Relaxed structures from a DFT study of gaseous Zr(OH)4; name: tetrahydroxozirconium

They can include metastable forms and fragments. An ion may have rearranged or come apart. Learned potentials proposed many of the starting structures.

The neutral form of Zr(OH)4 (4 H, 4 O and 1 Zr atoms, singlet), relaxed in ωB97X-D3(BJ):
9
pbc="F F F"
Zr -0.003 -0.004 -0.001
O -1.916 0.206 -0.186
H -2.835 0.442 -0.118
O 0.748 1.601 0.774
H 1.222 2.261 1.267
O 0.374 -1.512 1.151
H 0.609 -2.359 1.516
O 0.784 -0.309 -1.741
H 1.018 -0.327 -2.663

The cation of Zr(OH)4 (4 H, 4 O and 1 Zr atoms, charge +1, doublet), relaxed in ωB97X-D3(BJ):
9
pbc="F F F"
Zr 0.094 0.1 -0.324
O -1.458 -0.314 0.942
H -1.82 -1.121 1.34
O 0.2 1.917 -0.792
H 0.284 2.797 -1.164
O 0.522 -1.192 -1.619
H 0.785 -1.742 -2.359
O 0.697 -0.428 1.549
H 0.695 -0.018 2.427
